Relaxed structures: amorphous Si12S59Te29

A learned potential made each cell by melting and quenching, and DFT then relaxed it at 0 K.

A cell of the glass, with its volume free (59 S, 12 Si and 29 Te atoms), relaxed in r2SCAN+rVV10:
100
Lattice="14.2739 0 0 0 14.2739 0 0 0 14.2739" pbc="T T T"
Te 6.87 10.436 0.022
S 0.769 0.811 0.127
Te 7.438 7.11 0.229
S 5.466 8.408 0.471
Te 9.645 4.11 0.602
S 2.777 5.669 0.616
Si 3.804 3.759 0.735
S 8.488 1.657 0.767
S 10.54 9.301 1.112
Te 3.307 13.438 1.217
Si 0.011 9.243 1.285
S 5.841 3.755 1.45
S 13.955 7.18 1.581
Te 11.448 7.04 1.777
S 1.996 9.742 1.953
S 2.591 3.07 2.399
S 4.627 11.741 2.368
Te 7.396 14.013 2.387
S 10.045 10.315 2.75
S 13.191 10.43 2.672
Te 8.084 6.928 3.025
Si 0.881 10.92 3.332
Te 7.715 9.614 3.448
S 0.93 13.067 3.353
S 4.089 2.173 3.514
S 5.478 3.664 3.503
S 10.985 13.673 3.622
S 13.298 4.81 3.737
S 10.374 2.881 3.768
S 5.874 12.447 3.811
Te 4.68 6.724 3.98
S 2.264 6.669 4.223
S 4.893 9.088 4.437
S 7.736 0.874 4.518
Si 9.838 0.95 4.549
S 13.6 1.53 4.685
Si 12.261 3.183 4.691
S 11.395 7.375 5.167
Si 12.22 14.271 5.286
S 1.405 10.573 5.376
Si 0.934 12.656 5.458
Si 12.821 5.81 5.581
Si 1.89 5.762 6.105
S 1.93 3.64 6.208
S 13.238 12.753 6.337
S 10.609 10.36 6.354
S 10.664 0.784 6.521
S 12.002 8.963 6.488
S 2.204 13.959 6.547
S 5.487 3.534 6.585
S 12.04 4.11 6.599
S 0.079 6.78 6.676
Te 5.459 9.242 6.886
Te 4.131 12.567 7.053
Te 6.456 6.513 7.228
Si 3.68 4.043 7.413
S 3.326 6.184 7.627
S 8.715 6.764 7.674
Te 8.569 9.745 7.964
S 8.256 12.15 8.383
Te 6.556 1.515 8.564
Te 9.805 3.955 8.963
S 4.2 1.428 9.191
Te 2.549 9.18 9.288
S 0.343 1.568 9.431
S 13.519 4.696 9.397
S 11.179 2.017 9.532
S 3.582 3.37 9.464
Te 3.496 11.789 9.578
Te 6.175 9.217 9.998
Te 10.891 9.293 9.988
S 14.093 13.933 9.984
Si 13.027 2.789 10.262
S 5.852 5.736 10.435
S 0.4 9.344 10.381
S 12.058 11.479 10.472
Te 7.511 11.98 10.734
Te 1.055 5.363 10.868
Te 7.444 0.494 10.966
Te 7.787 7.16 11.058
S 10.795 12.863 11.146
S 0.877 13.269 11.614
Te 9.163 4.227 11.659
S 9.67 9.167 11.919
Te 6.386 3.88 11.951
Si 0.603 8.435 12.327
S 12.905 2.87 12.366
S 13.917 6.554 12.436
S 5.258 11.488 12.739
Te 1.091 2.753 12.863
S 3.2 6.338 12.935
S 2.669 8.311 13.02
S 3.883 2.661 13.249
Te 4.898 13.866 13.242
S 14.05 13.656 13.317
S 13.87 9.884 13.555
Te 10.521 12.648 13.644
S 8.202 12.921 13.746
S 10.806 6.278 13.932
Te 10.748 1.497 14.207

A cell of the glass, with its volume free (59 S, 12 Si and 29 Te atoms), relaxed in r2SCAN+rVV10:
100
Lattice="14.2932 0 0 0 14.2932 0 0 0 14.2932" pbc="T T T"
Te 10.669 1.396 0.79
S 0.483 1.772 0.94
Te 2.223 7.169 0.941
Te 3.922 5.01 0.997
S 1.68 11.663 0.961
Te 12.334 10.48 1.13
S 3.377 12.828 1.134
Te 10.717 5.835 1.219
Te 5.257 1.701 1.455
Si 5.396 8.901 1.529
S 6.812 7.242 1.707
S 7.123 3.159 2.1
S 6.474 10.671 2.08
Te 11.556 3.45 2.398
S 3.642 8.697 2.593
Te 12.523 7.091 2.849
Te 0.747 0.642 2.856
Te 12.756 13.025 2.92
S 7.719 13.812 3.422
Te 9.134 9.121 3.506
S 0.574 4.637 3.648
S 2.373 3.579 3.72
Te 6.503 4.686 3.802
S 10.25 11.288 3.893
S 4.75 1.344 4.192
Te 6.238 10.525 4.505
S 4.598 12.279 4.498
S 13.476 1.592 4.608
S 13.848 11.548 4.583
Si 5.894 13.969 4.597
Te 9.245 2.815 4.88
S 1.353 12.443 5.007
Te 10.91 7.677 5.053
Si 14.181 3.464 5.335
Si 8.601 13.701 5.344
S 0.655 7.448 5.485
S 3.059 4.146 5.558
S 1.674 9.247 5.735
S 10.161 0.786 5.825
S 9.634 11.854 5.767
Te 6.771 3.154 6.249
S 12.436 4.064 6.426
S 4.589 7.239 6.578
S 6.857 13.971 6.552
S 1.524 3.363 6.742
S 13.487 7.376 6.886
Si 1.109 13.146 7.042
S 7.11 5.417 7.067
S 2.81 0.102 7.235
Si 3.089 8.617 7.188
S 13.458 13.985 7.33
S 7.506 9.543 7.789
S 11.961 10.703 7.847
Te 9.582 5.791 7.895
S 4.073 10.393 7.917
Te 13.472 5.138 8.434
S 0.98 11.56 8.476
Si 13.271 12.237 8.512
Si 4.161 6.573 8.594
S 2.212 7.486 8.755
S 9.084 12.611 8.942
S 4.273 4.565 9.047
Si 5.713 9.528 8.978
Te 7.474 2.202 9.329
S 10.995 2.153 9.261
S 11.638 6.291 9.34
Si 8.167 10.741 9.429
Si 10.82 11.462 9.464
Te 3.624 13.857 9.477
S 12.871 2.685 9.692
Te 7.76 4.864 9.86
S 5.427 7.675 9.972
S 1.34 3.215 10.396
S 12.31 12.678 10.391
S 9.832 9.874 10.484
S 6.351 10.914 10.502
S 1.52 14.247 10.62
S 0.127 7.301 11.217
Te 13.781 9.602 11.322
Te 9.813 1.867 11.417
Te 2.813 4.815 11.356
S 1.584 1.629 11.732
S 1.447 10.895 12.05
Te 9.281 4.563 12.268
S 4.601 13.546 12.434
S 13.353 6.158 12.548
S 6.369 0.297 12.618
S 8.229 7.239 12.704
Te 12.3 1.689 12.856
S 5.924 2.151 13.297
S 5.416 5.353 13.352
S 0.836 12.233 13.466
Te 0.893 4.985 13.689
S 5.313 8.9 13.668
S 11.647 12.131 13.75
Si 6.471 7.109 13.889
S 11.146 8.881 13.86
S 4.632 12.163 13.956
Te 9.293 12.283 14.054
Te 8.892 9.477 14.26

A cell of the glass, with its volume free (59 S, 12 Si and 29 Te atoms), relaxed in r2SCAN+rVV10:
100
Lattice="14.3021 0 0 0 14.3021 0 0 0 14.3021" pbc="T T T"
S 7.046 3.222 0.08
S 12.509 9.043 0.134
Si 1.235 12.053 0.164
S 2.565 13.634 0.569
S 1.068 5.723 0.845
S 13.532 12.363 0.77
S 1.574 10.128 1.045
S 12.467 3.793 1.088
Si 13.766 10.292 1.31
S 9.844 10.239 2.003
S 0.248 1.59 2.073
Si 11.534 8.979 2.053
S 5.268 12.814 2.302
Si 1.897 0.3 2.364
S 11.17 6.924 2.555
S 3.539 1.561 2.745
S 6.893 5.73 2.757
S 7.219 12.401 2.79
S 8.564 4.734 3.05
S 4.437 7.874 3.037
S 5.274 4.261 3.249
S 6.885 1.362 3.256
S 13.088 9.828 3.261
S 11.779 14.246 3.481
Si 5.034 0.275 3.612
Te 8.149 8.96 3.582
Si 13.811 0.521 3.762
Te 1.468 4.839 3.815
Te 2.2 7.499 3.858
S 1.078 13.362 3.905
S 10.998 3.359 4.171
S 6.226 2.976 4.407
S 7.249 11.102 4.421
S 11.909 6.68 4.488
Te 5.911 7.315 4.92
Si 11.524 1.443 4.999
S 3.069 10.69 5.134
Te 8.834 13.372 5.448
S 13.598 1.695 5.516
S 4.738 14.179 5.597
Te 9.296 4.316 5.655
S 10.373 6.622 5.764
S 1.691 4.327 6.227
S 13.902 10.964 6.327
S 10.123 0.907 6.504
S 3.395 3.228 6.531
S 1.184 8.067 6.629
Si 1.551 10.212 6.581
Si 4.27 10.531 6.928
S 5.128 8.592 7.05
S 7.702 6.259 7.224
Te 2.789 0.975 7.276
Te 7.685 10.255 7.436
S 9.389 11.94 7.391
S 5.809 11.855 7.56
Te 13.767 13.094 7.668
S 10.502 3.666 7.95
Te 6.543 2.516 8.185
Te 13.614 8.236 8.265
S 2.645 10.842 8.302
Te 3.849 5.573 8.572
S 13.852 1.412 8.873
S 11.587 5.119 8.878
Te 6.658 5.199 9.044
S 10.044 8.045 9.342
S 1.541 1.687 9.408
Te 12.156 11.757 9.453
S 0.259 6.417 9.607
S 3.61 7.755 9.614
Te 8.658 1.64 9.733
S 10.465 6.145 10.214
Te 14.058 10.016 10.397
Te 7.337 13.636 10.503
Te 12.368 2.102 10.675
S 6.766 8.652 10.762
S 4.778 11.513 10.862
Te 3.993 13.758 10.88
Te 1.797 7.441 11.174
Te 9.12 9.174 11.235
S 1.562 13.269 11.27
Te 2.431 3.838 12.039
S 5.543 5.752 12.307
Te 10.56 12.799 12.35
S 1.6 11.553 12.403
S 13.007 5.278 12.571
Si 5.958 7.775 12.567
Te 12.667 0.255 12.679
S 10.314 2.861 12.811
Te 8.223 4.313 12.845
S 4.142 8.818 13.126
Te 6.756 14.021 13.138
Te 5.08 11.114 13.301
S 0.962 2.629 13.51
Si 11.37 4.488 13.703
Te 3.407 5.542 14.035
S 9.838 5.909 14.008
Si 14.122 4.351 14.145
S 9.005 13.288 14.128
Te 7.71 10.36 14.155
S 7.21 7.979 14.278

A cell of the glass, with its volume free (59 S, 12 Si and 29 Te atoms), relaxed in r2SCAN+rVV10:
100
Lattice="14.2608 0 0 0 14.2608 0 0 0 14.2608" pbc="T T T"
Te 6.981 11.42 0.117
S 13.636 13.009 0.15
Te 8.815 13.753 0.072
S 2.972 13.042 0.217
Si 13.577 3.848 0.535
S 12.836 1.863 0.654
Te 9.469 10.376 0.933
S 1.367 4.218 1.06
S 3.95 9.287 1.117
S 0.886 10.408 1.207
Si 1.108 12.54 1.297
Te 9.339 7.749 1.604
S 5.896 9.446 1.651
S 12.68 5.105 2.004
S 6.012 5.942 1.996
S 3.818 1.437 2.075
S 9.973 2.771 2.245
Te 6.981 0.064 2.498
Te 1.462 1.298 2.474
S 4.233 5.161 2.626
Si 0.449 5.467 2.573
S 0.865 7.528 2.563
Te 7.573 2.713 2.993
S 1.35 13.243 3.28
S 11.94 12.853 3.566
Te 4.488 3.013 3.783
Te 4.796 11.438 3.96
S 11.077 11.092 4.109
Te 7.753 11.606 4.07
S 12.757 1.674 4.243
Si 10.779 2.538 4.169
Si 1.659 7.112 4.53
Te 7.631 8.616 4.455
S 1.145 5.012 4.55
S 3.716 7.681 4.622
S 11.65 8.157 4.797
S 10.852 4.525 4.972
Si 11.629 0.076 5.107
S 12.574 9.917 5.073
S 9.761 1.044 5.326
S 4.613 13.293 5.486
Te 2.852 9.765 5.691
Te 6.794 4.59 6.024
S 0.877 8.182 6.172
S 8.129 12.383 6.188
Te 9.595 8.098 6.253
S 12.261 4.309 6.487
S 12.355 13.511 6.936
Te 1.505 0.982 6.98
Te 6.317 1.963 6.979
Te 1.219 12.427 7.457
Te 5.689 12.463 7.507
S 2.664 3.727 7.831
S 5.557 5.637 7.765
S 12.052 0.824 8.239
S 11.281 4.602 8.222
Te 11.247 10.192 8.285
S 11.31 6.691 8.454
Te 3.373 1.394 8.913
Te 0.82 4.725 8.942
S 7.145 2.344 9.152
Te 7.655 5.31 9.189
Te 3.293 12.474 9.204
S 10.337 0.343 9.287
S 7.334 7.777 9.342
S 9.146 10.389 9.454
Te 3.465 9.105 9.815
S 12.579 11.486 9.891
S 14.152 8.283 10.227
S 3.931 6.752 10.34
S 6.192 11.293 10.321
S 8.701 8.731 10.551
Te 12.14 6.973 10.69
S 1.711 1.781 10.843
S 9.508 5.284 11.054
Te 5.596 3.685 11.171
Te 2.058 5.582 11.238
Si 13.518 10.072 11.162
S 7.14 12.806 11.19
Si 10.972 0.309 11.376
S 13.089 0.689 11.495
S 5.591 14.083 11.796
S 0.993 11.027 11.954
Te 4.585 10.204 12.108
S 10.272 12.853 12.317
S 10.346 2.108 12.402
S 2.629 1.574 12.592
Te 6.962 1.627 12.676
S 13.259 4.16 12.707
S 2.337 13.706 12.682
Si 12.413 2.188 12.838
Si 8.764 5.887 12.916
S 6.948 7.016 12.983
S 12.485 9.78 13.049
S 4.539 4.42 13.444
S 3.855 8.239 13.683
Si 14.067 11.016 13.731
S 10.422 6.827 13.837
S 8.069 4.2 14.066
Si 6.258 5.356 14.158

A cell of the glass, with its volume free (59 S, 12 Si and 29 Te atoms), relaxed in r2SCAN+rVV10:
100
Lattice="14.3651 0 0 0 14.3651 0 0 0 14.3651" pbc="T T T"
S 1.596 11.841 0.023
Si 2.333 4.136 0.172
S 1.844 6.211 0.335
S 5.162 7.463 1.132
S 11.913 12.68 1.097
S 7.643 9.714 1.215
S 3.539 0.174 1.37
Si 5.41 13.5 1.384
Si 12.126 0.401 1.576
S 7.128 0.363 1.672
S 5.678 9.333 1.74
S 1.807 3.524 2.141
S 14.115 0.743 2.231
Te 6.873 5.176 2.349
Si 1.574 5.626 2.388
Te 9.143 8.259 2.483
Te 0.778 9.168 2.455
Te 12.538 4.459 2.582
S 5.692 12.172 3.022
S 14.028 6.304 3.094
S 11.091 1.22 3.233
S 8.395 3.683 3.448
S 2.357 10.748 3.386
Si 7.341 13.459 3.397
S 12.997 9.571 3.61
S 9.247 12.556 3.676
S 3.069 6.402 3.751
Si 13.106 1.38 4.042
Te 4.742 4.654 4.145
S 3.695 9.758 4.535
Te 13.102 11.805 4.525
S 2.897 1.344 4.631
S 13.36 3.408 4.619
S 10.698 6.761 4.629
Te 9.382 8.695 5.196
S 3.729 14.005 5.217
S 7.13 14.358 5.301
Te 8.825 5.033 5.514
Si 9.035 13.443 5.634
S 13.555 0.253 5.7
Te 6.376 7.123 6.039
Te 1.8 12.681 6.166
S 6.993 3.275 6.284
S 0.715 8.898 6.405
S 10.215 0.603 6.528
Te 6.179 10.4 6.57
Te 2.817 2.754 6.777
Te 2.855 9.798 6.885
S 9.436 11.899 7.041
Te 13.59 10.949 7.205
Te 3.861 6.955 7.307
S 5.786 12.574 7.636
Te 14.248 2.252 7.776
S 9.867 6.469 7.995
Si 10.565 13.455 8.011
S 3.843 1.028 8.075
S 6.328 3.703 8.165
Te 11.135 3.855 8.174
S 12.552 13.016 8.47
Te 7.312 9.2 8.843
Te 2.226 13.746 8.761
Te 13.128 5.772 8.907
S 12.206 1.975 9.19
S 0.488 4.16 9.309
S 7.313 2.501 9.441
S 8.525 6.034 9.433
Te 4.887 12.007 9.784
S 9.592 14.017 9.841
Te 4.906 7.299 9.93
S 10.622 10.69 10.102
Te 1.705 9.058 10.208
S 3.734 3.92 10.437
S 7.073 11.052 10.363
Te 9.149 3.902 10.522
Te 13.453 9.451 10.776
S 3.104 5.848 10.869
Si 10.526 12.561 11.096
Te 9.765 8.754 11.573
S 4.029 0.988 11.738
S 3.114 10.266 11.911
S 12.456 13.12 11.866
S 11.5 5.208 12.108
Te 13.488 6.873 12.087
S 7.368 4.685 12.187
Si 3.348 2.952 12.286
S 2.476 14.108 12.309
S 6.284 8.1 12.526
S 9.427 12.685 12.946
S 1.329 3.111 12.962
Te 8.301 6.553 13.358
S 4.63 7.417 13.51
Si 11.296 13.506 13.599
Te 11.097 9.435 13.839
S 2.526 10.054 13.81
S 10.606 5.177 13.881
S 5.192 12.429 13.907
S 4.352 3.765 13.985
S 11.387 1.216 14.115
Si 3.226 13.221 14.09
S 12.821 7.714 14.25

A cell of the glass, with its volume free (59 S, 12 Si and 29 Te atoms), relaxed in r2SCAN+rVV10:
100
Lattice="14.3723 0 0 0 14.3723 0 0 0 14.3723" pbc="T T T"
Si 13.168 11.541 0.215
S 1.162 7.461 0.308
S 11.646 10.068 0.297
S 2.815 13.07 0.311
S 1.461 0.254 0.539
Te 9.742 11.649 0.455
Te 6.799 13.558 0.769
S 13.674 7.021 1.13
S 12.4 13.292 1.06
Te 4.916 8.799 1.183
S 0.472 10.643 1.196
Te 9.204 7.16 1.374
Te 3.57 3.427 1.536
Te 13.554 3.422 1.904
Te 9.992 1.233 2.029
S 4.377 1.295 2.03
Te 6.955 1.551 2.143
S 5.365 4.724 2.083
Te 0.126 14.281 2.544
S 13.938 5.851 2.725
S 5.828 12.266 2.663
Te 10.666 3.772 3.023
S 10.822 7.871 3.041
Te 6.979 10.218 2.975
S 2.386 11.147 3.827
Te 10.859 12.139 3.842
S 2.062 7.559 3.935
S 2.327 4.066 4.138
S 13.831 9.561 4.116
S 7.472 7.38 4.315
S 1.869 0.533 4.372
S 8.472 4.025 4.413
S 3.891 8.205 4.408
S 10.941 6.368 4.456
Te 11.887 0.149 4.785
S 0.562 11.221 4.756
S 13.65 3.011 4.951
Si 1.202 2.359 5.133
S 4.089 4.305 5.144
Si 8.885 5.963 5.059
S 3.724 10.234 5.067
Te 8.542 11.535 5.253
S 13.452 8.472 5.735
S 8.414 0.775 5.755
S 4.885 0.912 6.172
Te 1.007 6.97 6.231
Si 7.799 8.2 6.293
S 9.436 9.574 6.38
Si 3.931 2.774 6.687
S 13.291 13.961 6.692
Si 6.783 1.528 6.893
S 6.756 3.681 6.984
S 5.993 8.928 6.993
S 8.701 6.448 7.147
S 1.91 2.516 7.191
Te 2.254 12.47 7.589
Si 9.184 0.475 7.743
Te 2.347 9.626 7.728
S 10.809 1.824 8.138
S 10.188 13.023 8.137
S 5.075 3.688 8.243
Si 11.888 14.355 8.233
S 13.702 6.689 8.384
S 12.356 10.072 8.575
Te 6.788 10.811 8.715
S 7.36 0.762 8.808
Si 13.606 8.517 9.388
Te 3.948 13.005 9.614
S 1.199 9.286 9.843
S 13.237 14.183 9.898
Te 13.301 3.467 9.975
Te 4.702 9.767 10.163
S 9.364 9.097 10.318
Si 11.366 9.823 10.449
S 1.267 3.798 10.615
S 5.468 7.437 10.619
S 7.522 12.202 10.823
S 4.661 1.966 10.912
S 12.811 1.411 11.134
S 2.415 14.1 11.237
Te 1.534 6.064 11.299
S 12.689 8.388 11.326
Si 8.964 10.841 11.523
S 10.961 11.636 11.497
S 6.93 7.523 12.038
Te 4.795 4.004 12.235
S 3.957 0.537 12.27
Te 7.563 4.108 12.323
Te 7.94 1.326 12.48
S 14.204 12.008 12.729
S 2.685 10.131 12.83
Te 5.034 10.489 13.36
S 8.346 10.178 13.496
Te 10.378 1.163 13.583
Te 13.068 4.118 13.641
S 10.676 4.585 13.622
S 2.021 5.883 13.726
S 10.41 6.626 13.719
Si 1.509 11.532 13.932
Te 6.076 6.492 14.125
